Relaxed structures from a DFT study of an O vacancy near the interface of amorphous HfO2 on amorphous In3GaZn2O8

They can include metastable forms and reference structures, such as a clean host or a free molecule. Learned potentials proposed many of the starting structures, and made any amorphous part.

A reaction's end (Ga10H2Hf40In30O159Zn20, charge +2), relaxed in r2SCAN:
261
Lattice="11 0 0 0 11 0 0 0 26.6804" pbc="T T T"
O 7.962 1.199 0.006
In 1.706 9.288 0.231
O 4.338 5.738 0.282
H 7.247 1.599 0.533
Ga 0.82 4.122 0.716
O 3.523 8.368 0.676
H 4.594 0.302 0.771
O 10.482 5.452 0.915
In 9.731 1.833 1.044
Zn 4.858 1.888 1.134
O 0.36 7.84 1.125
O 6.841 9.947 1.286
O 7.009 5.266 1.416
Zn 6.835 7.317 1.441
O 8.769 7.437 1.653
In 9.762 9.338 1.784
O 0.571 2.675 1.941
O 1.93 5.085 1.942
O 0.76 10.254 1.918
In 3.664 6.532 2.043
In 4.847 9.563 2.011
In 1.791 1.017 2.328
In 8.867 5.284 2.347
O 9.194 0.271 2.438
O 6.441 2.222 2.385
Zn 5.906 4.074 2.424
Ga 0.721 6.472 2.387
Zn 7.222 0.321 2.595
O 3.517 2.201 2.558
O 9.128 3.19 2.77
O 5.356 7.626 2.757
O 3.134 10.435 3.018
O 2.127 7.349 3.232
Zn 3 3.906 3.33
O 4.614 5.038 3.414
O 10.508 5.91 3.656
O 5.726 10.693 3.701
In 1.568 9.218 3.765
Zn 4.241 0.884 3.946
O 10.312 9.068 3.904
Zn 7.715 2.498 3.962
In 10.956 3.485 4.035
O 7.881 5.624 4.24
O 0.654 1.292 4.26
In 9.925 0.091 4.543
In 5.734 6.581 4.66
In 9.217 7.375 4.68
O 1.825 3.996 4.811
O 7.26 8.107 4.831
O 7.987 0.701 4.886
In 6.606 9.901 5.448
O 3.445 1.352 5.565
O 6.995 3.108 5.655
O 9.732 3.655 5.662
O 3.807 6.923 5.674
O 1.842 9.284 5.807
Ga 8.035 4.67 5.881
In 1.5 1.164 6.287
In 2.583 5.286 6.276
O 6.283 5.525 6.366
O 4.726 9.706 6.435
O 10.646 0.042 6.52
O 9.861 7.953 6.555
Ga 3.346 8.455 6.588
In 7.606 1.461 6.944
Zn 5.459 3.588 6.903
Ga 4.218 0.414 6.985
Zn 0.299 9.158 7.01
O 7.518 10.387 7.234
O 5.553 1.571 7.422
O 3.796 4.244 7.534
O 8.786 5.33 7.459
O 0.964 5.555 7.483
In 10.543 3.991 7.694
O 2.679 0.297 7.945
O 0.819 2.273 7.945
Ga 9.114 7.069 7.953
O 9.053 2.332 8.082
Zn 6.339 6.066 8.191
O 2.823 8.077 8.309
In 10.264 0.572 8.58
O 7.502 7.58 8.74
O 6.315 4.079 8.796
O 0.463 9.764 8.87
Zn 1.435 6.723 9.006
In 7.006 9.694 9.12
O 10.385 7.031 9.292
Zn 2.097 1.942 9.389
Zn 5.412 1.324 9.459
In 4.297 4.458 9.595
In 2.596 9.79 9.557
O 4.957 10.39 9.593
O 7.278 1.208 9.713
In 7.994 3.362 9.767
O 10.025 4.246 9.807
O 5.263 6.419 9.843
O 9.032 10.034 9.753
O 3.966 2.437 9.896
O 2.629 5.657 10.248
Ga 10.484 8.8 10.277
O 10.42 1.209 10.525
O 1.307 8.031 10.722
O 2.299 0.455 10.77
Ga 9.784 5.913 10.788
In 6.995 7.071 11.021
In 3.753 7.202 11.11
O 1.645 2.965 11.207
O 7.987 5.262 11.164
O 6.622 9.094 11.178
In 8.517 0.575 11.267
O 9.147 7.663 11.346
In 10.596 3.041 11.595
O 3.523 9.158 11.606
Ga 5.13 10.128 11.575
O 8.488 2.697 11.777
Zn 0.742 0.386 11.856
In 3.554 1.916 11.95
O 4.056 4.082 12.08
In 2.026 4.798 12.117
O 10.786 9.701 12.097
O 5.428 0.886 12.237
O 10.864 5.25 12.181
O 5.383 6.779 12.557
In 1.34 8.366 12.802
Zn 8.055 4.225 12.899
O 8.046 10.693 13.041
In 9.118 8.8 13.117
O 10.816 1.517 13.163
Ga 4.992 5.106 13.25
O 2.584 6.606 13.203
O 2.624 1 13.608
O 5.194 9.847 13.685
O 6.402 4.097 13.789
O 10.707 7.519 13.889
O 1.232 3.943 13.966
Zn 5.858 8.045 14.029
O 7.71 7.696 14.075
Hf 6.367 0.396 14.216
O 9.201 4.608 14.405
Hf 10.977 5.604 14.372
Zn 3.384 10.365 14.374
Zn 9.784 0.728 14.676
Hf 1.184 2.046 14.688
O 2.229 8.778 14.709
O 4.332 5.292 14.995
O 5.211 1.927 15.081
Hf 3.161 6.978 15.327
O 8.101 0.379 15.399
O 0.507 10.975 15.39
Zn 8.287 6.716 15.564
O 10.423 2.426 15.673
Hf 5.832 3.887 15.75
O 4.891 7.992 15.721
O 1.498 5.926 15.829
O 2.477 2.368 16.23
O 5.853 10.745 16.189
O 10 5.951 16.261
O 7.497 2.779 16.35
Hf 9.242 3.869 16.408
O 6.989 5.416 16.38
O 3.149 10.679 16.36
Hf 1.344 9.737 16.65
Hf 4.352 1.21 16.814
O 7.647 7.929 17.063
Hf 7.834 0.898 17.302
O 2.524 7.802 17.306
O 10.829 8.265 17.336
Hf 5.848 8.949 17.271
O 4.665 3.427 17.352
O 0.156 4.109 17.58
Hf 0.625 6.378 17.635
O 9.56 10.661 17.652
Hf 2.023 3.286 17.916
O 8.649 4.618 18.218
O 5.961 1.286 18.273
O 9.232 2.035 18.292
Hf 7.085 5.99 18.347
Hf 9.083 8.791 18.316
O 5.304 7.301 18.397
O 7.284 10.056 18.509
O 1.367 10.597 18.506
O 3.376 1.847 18.668
O 2.208 5.178 18.713
O 4.615 9.79 18.751
O 0.877 2.087 19.073
Hf 3.509 8.057 19.168
Hf 10.503 0.506 19.272
Hf 5.209 2.976 19.389
Hf 10.084 3.639 19.409
O 6.088 4.734 19.424
O 10.687 5.843 19.51
O 8.358 7.157 19.469
O 1.461 7.697 19.749
O 10.115 9.383 19.954
Hf 2.598 0.544 20.056
Hf 6.215 10.971 20.133
O 6.787 2.231 20.48
Hf 1.535 5.751 20.619
O 3.683 6.651 20.62
O 4.546 1.047 20.737
O 9.886 1.926 20.723
O 8.749 4.445 20.741
O 2.945 9.575 20.752
O 0.731 0.099 21.008
O 0.536 3.969 21.015
O 4.251 3.703 21.071
Hf 9.308 6.326 21.121
O 7.954 10.875 21.066
Hf 0.736 9.018 21.214
O 2.308 1.894 21.628
O 5.81 9.555 21.613
Hf 7.478 3.411 21.887
O 0.108 6.965 21.899
O 8.006 7.585 22.038
Hf 0.364 2.112 22.052
Hf 4.423 5.506 22.139
O 6.433 5.123 22.348
O 2.296 5.647 22.501
Hf 7.998 9.539 22.486
Hf 4.08 2.206 22.582
Hf 4.043 9.152 22.585
O 10.066 9.392 22.775
O 1.992 8.567 22.857
O 4.044 0.105 23.124
O 8.892 5.396 23.068
O 6.138 2.253 23.193
O 8.811 2.597 23.242
O 4.838 7.31 23.221
O 4.059 4.075 23.57
O 0.533 0.654 23.716
Hf 7.244 6.551 23.744
O 0.373 3.222 23.791
Hf 1.354 6.867 23.783
O 7.15 8.609 24.191
O 8.422 10.891 24.264
O 3.141 1.951 24.518
Hf 9.699 4.213 24.509
Hf 7.451 1.752 24.603
Hf 10.392 10.237 24.61
O 3.894 9.203 24.772
O 5.742 5.73 24.944
O 10.938 5.895 24.908
O 2.801 6.299 25.031
Hf 4 0.191 25.131
O 0.491 8.511 25.227
O 6.01 0.265 25.289
Hf 1.097 1.884 25.276
O 7.963 3.549 25.391
Hf 3.826 4.292 25.54
O 8.393 6.296 25.47
Hf 4.511 7.35 25.519
Hf 7.233 9.73 25.949
O 10.716 0.579 26.179
O 10.561 3.163 26.214
O 2.301 0.243 26.301
O 2.131 3.509 26.266
Zn 6.716 4.701 26.291
Hf 10.019 7.104 26.302
O 9.218 9.173 26.273
O 5.234 3.124 26.397
O 6.133 8.095 26.481

A reaction's end (Ga10H2Hf40In30O159Zn20, charge +2), relaxed in r2SCAN:
261
Lattice="11 0 0 0 11 0 0 0 26.6804" pbc="T T T"
O 8.04 0.962 0.003
O 4.372 5.755 0.313
In 1.771 9.179 0.311
H 3.394 0.232 0.542
Ga 0.873 4.069 0.722
O 3.629 8.355 0.728
O 10.52 5.4 0.914
H 4.832 0.314 0.968
In 9.711 1.8 0.977
Zn 5.003 1.973 1.145
O 0.41 7.781 1.16
O 6.973 9.774 1.343
Zn 6.892 7.372 1.416
O 7.018 5.302 1.451
O 8.838 7.41 1.638
In 9.81 9.324 1.844
O 0.565 2.642 1.938
O 1.974 5.042 1.95
O 0.837 10.202 1.959
In 3.724 6.503 2.095
In 4.942 9.546 2.12
Zn 7.266 0.463 2.243
In 8.896 5.264 2.346
Ga 0.772 6.422 2.412
O 9.256 0.269 2.47
In 1.772 1.008 2.454
O 3.521 2.188 2.5
O 6.394 2.276 2.557
Zn 5.998 4.142 2.57
O 9.13 3.175 2.772
O 5.42 7.598 2.79
O 3.194 10.425 3.075
Zn 3.033 3.862 3.348
O 2.175 7.309 3.257
O 4.617 5.04 3.492
O 5.867 10.768 3.641
O 10.543 5.878 3.667
In 1.654 9.177 3.839
Zn 4.373 0.954 3.885
O 10.38 9.046 3.944
Zn 7.771 2.419 4.013
In 10.953 3.494 4.025
O 7.913 5.624 4.242
O 0.659 1.314 4.297
In 9.961 0.067 4.585
In 5.779 6.61 4.708
In 9.258 7.356 4.708
O 1.843 3.949 4.829
O 7.312 8.12 4.857
O 8.068 0.711 4.988
In 6.686 9.953 5.407
O 3.491 1.363 5.492
O 7.037 3.095 5.689
O 9.769 3.674 5.68
O 3.863 6.908 5.744
Ga 8.066 4.656 5.881
O 1.898 9.158 5.881
In 1.553 1.288 6.286
In 2.616 5.266 6.276
O 6.318 5.503 6.366
O 4.774 9.705 6.386
O 10.743 0.061 6.548
O 9.887 7.988 6.567
Ga 3.434 8.432 6.676
Ga 4.252 0.415 6.91
Zn 5.483 3.576 6.889
In 7.631 1.459 7.018
Zn 0.335 9.176 7.033
O 7.53 10.378 7.249
O 5.564 1.563 7.42
O 8.804 5.367 7.45
O 3.813 4.206 7.531
O 0.989 5.592 7.464
In 10.554 4.031 7.712
O 2.712 0.33 7.875
O 0.859 2.34 7.955
Ga 9.124 7.111 7.957
O 9.1 2.345 8.11
Zn 6.436 6.037 8.182
O 2.977 8.086 8.455
In 10.32 0.585 8.596
O 6.356 4.048 8.786
O 7.522 7.599 8.75
O 0.525 9.761 8.902
Zn 1.402 6.71 9.018
In 7.035 9.707 9.133
O 10.389 7.048 9.292
Zn 2.086 2.057 9.429
Zn 5.421 1.325 9.452
In 2.637 9.928 9.518
In 4.348 4.445 9.591
O 4.945 10.4 9.593
O 7.295 1.187 9.703
In 8.025 3.366 9.787
O 10.038 4.275 9.819
O 5.329 6.388 9.781
O 9.077 10.047 9.751
O 3.985 2.444 9.905
O 2.666 5.649 10.203
Ga 10.514 8.803 10.3
O 10.449 1.244 10.533
In 3.752 7.348 10.727
O 2.291 0.529 10.761
Ga 9.786 5.938 10.803
O 1.298 7.934 10.757
In 6.987 7.078 11.063
O 1.646 3.023 11.201
O 7.989 5.279 11.17
O 6.594 9.096 11.16
In 8.556 0.59 11.269
O 9.148 7.686 11.347
In 10.609 3.074 11.644
O 3.49 9.178 11.576
Ga 5.113 10.145 11.581
O 8.493 2.71 11.788
Zn 0.758 0.398 11.885
In 3.558 1.958 11.966
O 4.046 4.099 12.077
In 2.037 4.859 12.096
O 10.815 9.701 12.088
O 5.426 0.911 12.219
O 10.864 5.276 12.188
O 5.233 6.829 12.466
In 1.343 8.345 12.815
Zn 8.087 4.258 12.916
O 8.04 10.688 13.023
In 9.114 8.807 13.128
O 10.787 1.519 13.167
Ga 4.976 5.16 13.216
O 2.281 6.503 13.432
O 2.587 1.002 13.574
O 6.402 4.164 13.746
O 5.173 9.869 13.653
O 1.205 3.914 13.943
O 10.667 7.569 13.945
Zn 5.804 8.044 13.944
O 7.657 7.649 13.985
Hf 6.353 0.422 14.193
Zn 3.363 10.377 14.348
O 9.247 4.648 14.404
Hf 0.056 5.649 14.394
Zn 9.763 0.738 14.691
Hf 1.168 2.052 14.692
O 2.233 8.781 14.718
O 5.201 1.951 15.044
O 4.329 5.314 14.974
O 8.069 0.4 15.385
Hf 3.113 6.954 15.372
O 0.459 10.954 15.371
Zn 8.297 6.719 15.503
O 10.414 2.433 15.69
Hf 5.836 3.907 15.709
O 4.871 7.988 15.652
O 1.511 5.843 15.952
O 2.463 2.427 16.217
O 5.825 10.775 16.152
O 7.5 2.798 16.329
O 6.992 5.436 16.35
O 10.011 5.984 16.276
O 3.085 10.763 16.296
Hf 9.248 3.904 16.402
Hf 1.341 9.743 16.625
Hf 4.333 1.243 16.802
O 7.635 7.948 17.01
Hf 5.805 8.943 17.161
Hf 7.788 0.921 17.294
O 4.71 3.42 17.314
O 2.511 7.832 17.319
O 10.798 8.302 17.375
O 0.098 4.107 17.623
O 9.485 10.671 17.645
Hf 0.617 6.434 17.695
Hf 1.971 3.326 17.907
O 8.593 4.619 18.226
O 5.943 1.285 18.285
O 9.205 2.044 18.29
Hf 7.058 6.015 18.314
Hf 9.025 8.798 18.307
O 5.286 7.371 18.375
O 4.482 9.894 18.51
O 7.223 10.033 18.493
O 1.277 10.649 18.462
O 3.348 1.911 18.645
O 2.188 5.168 18.76
O 0.865 2.109 19.122
Hf 10.463 0.534 19.223
Hf 3.563 8.129 19.247
Hf 5.231 3.007 19.375
Hf 10.01 3.647 19.425
O 5.97 4.831 19.367
O 10.65 5.841 19.524
O 8.335 7.165 19.459
O 1.429 7.678 19.71
Hf 2.501 0.625 20.008
O 9.969 9.458 20.021
Hf 5.934 10.722 20.006
O 6.771 2.402 20.522
Hf 1.505 5.756 20.643
O 4.508 1.042 20.666
O 9.797 1.905 20.735
O 3.613 6.687 20.712
O 2.739 9.648 20.673
O 8.706 4.456 20.773
O 5.176 9.043 20.866
O 0.652 0.146 20.979
O 0.485 3.966 21.024
O 4.237 3.694 21.077
Hf 9.28 6.321 21.11
Hf 0.71 9.045 21.158
O 7.372 10.691 21.365
O 2.303 1.878 21.659
O 0.085 6.951 21.898
Hf 0.329 2.122 22.017
Hf 7.479 3.41 21.997
O 8.02 7.601 22.056
Hf 4.407 5.464 22.152
O 6.411 5.128 22.375
Hf 3.961 8.99 22.446
Hf 4.141 2.162 22.522
O 2.272 5.602 22.533
Hf 8.265 9.518 22.587
O 1.989 8.516 22.777
O 10.27 9.394 22.824
O 4.274 10.939 22.963
O 8.842 5.378 23.1
O 4.922 7.303 23.238
O 6.157 2.248 23.31
O 8.843 2.595 23.36
O 4.035 4.009 23.578
O 0.555 0.694 23.681
O 0.389 3.275 23.765
Hf 7.224 6.577 23.76
Hf 1.366 6.85 23.794
O 7.301 8.667 24.181
O 8.588 10.892 24.301
O 3.131 1.742 24.418
Hf 9.681 4.23 24.545
Hf 10.536 10.262 24.689
Hf 7.512 1.732 24.768
O 3.789 9.129 24.751
Hf 4.142 0.058 24.927
O 10.953 5.902 24.916
O 5.744 5.697 24.97
O 2.842 6.297 25.025
Hf 1.147 1.996 25.156
O 6.06 0.185 25.277
O 0.625 8.515 25.263
Hf 3.905 4.337 25.543
O 8.415 6.289 25.488
O 8.038 3.525 25.551
Hf 4.54 7.365 25.568
Hf 7.389 9.775 25.999
O 0.064 0.554 26.201
O 10.616 3.134 26.191
O 2.209 3.504 26.234
O 5.281 3.107 26.34
Zn 6.744 4.699 26.338
Hf 10.049 7.08 26.342
O 9.361 9.168 26.308
O 6.224 8.099 26.389
O 2.676 0.133 26.554

A reaction's end (Ga10H2Hf40In30O159Zn20, charge +2), relaxed in r2SCAN:
261
Lattice="11 0 0 0 11 0 0 0 26.6804" pbc="T T T"
In 1.812 9.236 0.227
O 4.358 5.743 0.315
H 5.241 0.475 0.715
Ga 0.846 4.092 0.74
H 4.499 0.624 0.828
O 3.61 8.325 0.75
O 10.515 5.438 0.92
In 9.666 1.795 0.96
O 0.415 7.813 1.127
O 6.653 10.052 1.229
Zn 5.111 2.533 1.299
O 7.031 5.229 1.439
Zn 6.87 7.237 1.361
O 8.798 7.451 1.634
In 9.849 9.338 1.804
O 0.613 2.593 1.894
O 0.843 10.213 1.909
In 1.948 0.98 1.978
O 1.917 5.054 2.015
In 3.691 6.444 2.112
In 4.907 9.424 2.189
In 8.921 5.266 2.333
O 9.191 0.243 2.445
Zn 7.218 0.476 2.404
Ga 0.748 6.488 2.429
O 3.592 2.224 2.475
O 6.416 2.328 2.711
O 9.189 3.155 2.731
O 5.442 7.511 2.791
O 3.243 10.475 2.946
Zn 6.253 4.286 2.975
O 2.167 7.376 3.25
Zn 3.032 3.829 3.398
O 4.581 5.025 3.546
O 10.457 5.998 3.673
In 1.656 9.292 3.749
O 5.84 10.695 3.699
Zn 4.36 0.947 3.882
O 10.397 9.089 3.911
In 0.019 3.306 3.986
Zn 7.913 2.449 4.098
O 7.675 5.369 4.119
O 0.737 1.227 4.236
In 9.992 0.089 4.55
In 5.727 6.606 4.749
In 9.321 7.435 4.718
O 1.822 3.939 4.846
O 7.35 8.044 4.854
O 8.08 0.681 4.99
In 6.715 9.897 5.428
O 3.53 1.343 5.515
O 9.733 3.601 5.573
O 3.816 6.92 5.708
O 7.025 3.068 5.751
O 1.904 9.304 5.792
Ga 8.034 4.645 5.865
In 1.575 1.185 6.253
In 2.608 5.26 6.28
O 6.332 5.537 6.402
O 4.794 9.673 6.389
O 10.719 0.056 6.535
O 9.91 8.02 6.593
Ga 3.381 8.466 6.603
Ga 4.272 0.383 6.934
Zn 5.485 3.55 6.943
In 7.632 1.419 7.039
Zn 0.381 9.194 7.026
O 8.888 5.37 7.345
O 7.539 10.338 7.259
O 5.571 1.539 7.456
O 3.833 4.246 7.546
O 0.986 5.558 7.47
In 10.569 3.986 7.655
O 2.733 0.284 7.901
O 0.879 2.294 7.917
Ga 9.149 7.086 7.952
O 9.109 2.349 8.089
Zn 6.345 6.073 8.219
O 2.84 8.09 8.317
In 10.335 0.588 8.578
O 6.344 4.091 8.814
O 7.537 7.556 8.757
O 0.51 9.776 8.894
Zn 1.447 6.721 9.002
In 7.037 9.666 9.143
O 10.412 7.039 9.294
Zn 2.126 1.974 9.38
Zn 5.424 1.304 9.477
In 4.319 4.465 9.617
In 2.638 9.817 9.553
O 4.984 10.371 9.604
O 7.307 1.21 9.686
In 8.022 3.368 9.773
O 10.035 4.27 9.787
O 9.064 10.039 9.752
O 3.992 2.444 9.898
O 5.269 6.435 9.85
O 2.637 5.656 10.244
Ga 10.512 8.808 10.284
O 10.446 1.223 10.522
O 2.311 0.481 10.749
O 1.325 8.015 10.739
Ga 9.795 5.924 10.79
In 7.001 7.064 11.05
In 3.735 7.219 11.099
O 1.654 2.985 11.194
O 8.001 5.265 11.175
O 6.646 9.093 11.202
In 8.547 0.579 11.258
O 9.163 7.671 11.345
In 10.607 3.055 11.591
O 3.532 9.176 11.606
Ga 5.147 10.131 11.585
O 8.497 2.7 11.773
Zn 0.768 0.4 11.868
In 3.557 1.931 11.949
O 4.054 4.094 12.077
In 2.022 4.809 12.125
O 10.8 9.711 12.097
O 5.436 0.903 12.22
O 10.86 5.252 12.187
O 5.363 6.785 12.547
In 1.324 8.358 12.813
Zn 8.053 4.22 12.907
O 8.066 10.718 13.045
In 9.117 8.812 13.114
O 10.802 1.532 13.153
O 2.566 6.604 13.221
Ga 4.98 5.117 13.257
O 2.589 1.002 13.575
O 5.193 9.87 13.677
O 6.391 4.102 13.781
O 10.69 7.519 13.9
O 1.217 3.945 13.968
Zn 5.853 8.062 13.991
O 7.702 7.695 14.053
Hf 6.353 0.434 14.212
Zn 3.366 10.374 14.34
O 9.184 4.617 14.421
Hf 10.963 5.603 14.393
Zn 9.75 0.743 14.658
Hf 1.162 2.048 14.693
O 2.217 8.78 14.706
O 4.308 5.297 14.995
O 5.18 1.94 15.073
Hf 3.129 6.979 15.342
O 8.066 0.424 15.399
O 0.453 10.963 15.371
Zn 8.274 6.716 15.552
O 10.407 2.442 15.67
Hf 5.812 3.897 15.749
O 4.875 7.988 15.671
O 1.474 5.924 15.86
O 2.446 2.404 16.228
O 5.833 10.776 16.174
O 9.98 5.963 16.279
O 3.085 10.739 16.293
O 7.47 2.798 16.366
Hf 9.226 3.878 16.431
O 6.953 5.442 16.374
Hf 1.329 9.749 16.634
Hf 4.321 1.22 16.827
O 7.622 7.944 17.042
Hf 5.801 8.95 17.193
Hf 7.777 0.916 17.312
O 4.664 3.419 17.337
O 2.508 7.834 17.314
O 10.787 8.296 17.367
O 0.107 4.115 17.609
Hf 0.616 6.426 17.668
O 9.476 10.676 17.657
Hf 1.983 3.319 17.916
O 8.587 4.631 18.238
O 5.93 1.285 18.304
O 9.215 2.065 18.268
Hf 7.046 6.025 18.338
Hf 9.024 8.803 18.323
O 5.275 7.387 18.404
O 4.471 9.907 18.529
O 7.215 10.034 18.509
O 1.271 10.655 18.468
O 3.34 1.891 18.659
O 2.172 5.186 18.731
O 0.864 2.119 19.123
Hf 10.46 0.549 19.229
Hf 3.533 8.142 19.251
Hf 5.218 3.012 19.396
Hf 10.016 3.663 19.433
O 5.952 4.839 19.376
O 10.645 5.854 19.518
O 8.324 7.177 19.48
O 1.416 7.7 19.713
Hf 2.491 0.633 20.035
O 9.969 9.469 20.019
Hf 5.921 10.738 20.024
O 6.776 2.428 20.515
Hf 1.497 5.771 20.632
O 4.5 1.052 20.699
O 9.8 1.923 20.727
O 3.592 6.667 20.665
O 2.724 9.657 20.691
O 8.708 4.471 20.776
O 5.166 9.087 20.928
O 0.638 0.157 20.994
O 0.481 3.979 21.032
O 4.216 3.708 21.076
Hf 9.273 6.335 21.124
Hf 0.69 9.056 21.172
O 7.389 10.731 21.343
O 2.281 1.899 21.664
O 0.076 6.971 21.898
Hf 0.317 2.131 22.04
Hf 7.464 3.441 21.998
Hf 4.398 5.502 22.134
O 8.015 7.617 22.071
O 6.4 5.173 22.366
Hf 4.12 2.186 22.547
O 2.26 5.636 22.526
Hf 3.926 9.06 22.494
Hf 8.216 9.542 22.592
O 1.959 8.548 22.801
O 10.221 9.418 22.823
O 4.173 10.994 23.035
O 8.83 5.391 23.106
O 6.134 2.292 23.281
O 8.835 2.602 23.34
O 4.839 7.337 23.251
O 4.025 4.062 23.559
O 0.555 0.689 23.719
O 0.395 3.263 23.787
Hf 7.213 6.601 23.766
Hf 1.349 6.866 23.793
O 7.197 8.701 24.167
O 8.527 10.904 24.284
O 3.114 1.847 24.43
Hf 9.692 4.221 24.529
Hf 10.477 10.28 24.693
Hf 7.469 1.762 24.759
O 3.733 9.169 24.831
O 10.931 5.917 24.91
Hf 4.025 0.131 25.034
O 5.725 5.739 24.964
O 2.816 6.312 25.044
Hf 1.139 1.967 25.218
O 5.98 0.233 25.265
O 0.562 8.531 25.253
O 8.025 3.562 25.512
Hf 3.854 4.363 25.511
O 8.388 6.355 25.485
Hf 4.521 7.388 25.584
Hf 7.315 9.823 25.982
O 10.944 0.572 26.222
O 5.289 3.127 26.244
O 10.6 3.16 26.204
O 2.191 3.528 26.269
Zn 6.719 4.713 26.315
Hf 10.035 7.114 26.328
O 9.288 9.199 26.311
O 6.215 8.106 26.434
O 2.566 0.272 26.55
O 8.006 1.006 26.63
